Relaxed surfaces of Nb3WSe8 (Cm)

Miller indices refer to the conventional cell with roughly a = 13.5 Å, b = 3.4 Å, c = 12.0 Å, beta = 98.5°. A slab's termination, or an adsorbate's site, needn't be the most stable one. Unless it was free, the lattice is the bulk crystal's, which may come from another functional.

A (100) slab (6 Nb, 16 Se and 2 W atoms, net moment 2 μB), relaxed in r2SCAN+rVV10 with the first 8 atoms held:
24
Lattice="3.4242 0 0 0 11.8751 0 0 0 24.6055" pbc="T T F"
Se 1.712 2.787 10.71
Se 0 5.798 10.739
Se 1.712 8.83 10.743
Se 0 11.805 10.767
Se 1.712 0.919 13.838
Se 0 3.783 13.876
Se 1.712 6.805 13.854
Se 0 9.83 13.868
Se 1.712 2.782 7.431
Se 0 5.806 7.404
Se 1.712 8.832 7.416
Se 0 11.8 7.385
W 0 1.814 9.077
Nb 1.712 4.774 9.073
Nb 0 7.802 9.083
Nb 1.712 10.873 9.083
W 1.712 2.815 15.515
Nb 0 5.77 15.516
Nb 1.712 8.799 15.527
Nb 0 11.87 15.527
Se 1.712 0.93 17.217
Se 0 3.781 17.159
Se 1.712 6.796 17.189
Se 0 9.83 17.193
